Computed properties of Sm2ZnAl (P4/mmm)

Sm2ZnAl was modelled from La2ZnIn (P4/mmm; itself a constructed crystal) by replacing La by Sm, then replacing In by Al.

How was it computed?
PBEsol: plane-wave DFT, gave the structure
HSE06: hybrid DFT, relaxed for itself
PET-OMat-S: machine-learned potential, relaxed for itself

Computing times, on virtual CPUs of a shared AMD EPYC server
Method | k-points | One run
PBEsol | 10×10×5 | 56 s on 1 CPU
HSE06 | 8×8×4 | 1.9 min on 16 CPUs
PET-OMat-S | n/a | under 1 s on 1 CPU
One run is the wall time to compute the 4-atom cell from scratch, at fixed geometry with those k-points, plus any analysis of its bands, orbitals and charges, which differs between methods.

PBEsol: Without U the 4f levels lie too near the Fermi level. HSE06: An open 4f shell can settle in one of several states, which need not be the lowest. HSE06 tends to make a metal's bands too wide and its moments too large, so a GGA is often nearer to measurement. Bulk Sm2ZnAl was computed with parallel spins. At its relaxed geometry under PBEsol, the lower of two antiparallel starts ends within 15 meV per magnetic atom, so the true order is left open.

Where are the atoms?
data_Sm2ZnAl
_symmetry_space_group_name_H-M 'P4/mmm'
_symmetry_Int_Tables_number 123
_cell_length_a 3.631
_cell_length_b 3.631
_cell_length_c 7.34
_cell_angle_alpha 90
_cell_angle_beta 90
_cell_angle_gamma 90
loop_
_atom_site_label
_atom_site_fract_x
_atom_site_fract_y
_atom_site_fract_z
Zn1 0.5 0.5 0
Al1 0.5 0.5 0.5
Sm1 0 0 0.2457

What is known of its stability?
At 0 K, PBEsol finds no imaginary vibration at the zone centre, though PET-OMat-S finds a vibration that is very soft or unstable.

What does the calculation predict?
Formation energy (eV/atom): PBEsol gives −0.288, PET-OMat-S gives −0.367
Spin moment per atom (μB): PBEsol gives 2.99, HSE06 gives 2.74
Volume per atom (Å³): PBEsol gives 24.19, HSE06 gives 24.82, PET-OMat-S gives 24.55
Bulk modulus (GPa): PBEsol gives 44, PET-OMat-S gives 55

It has no band gap in PBEsol, and the states at the Fermi level are mainly Sm f. It has none in HSE06 either. r2SCAN in a DFT program has no result, as its electronic state failed the program's own checks.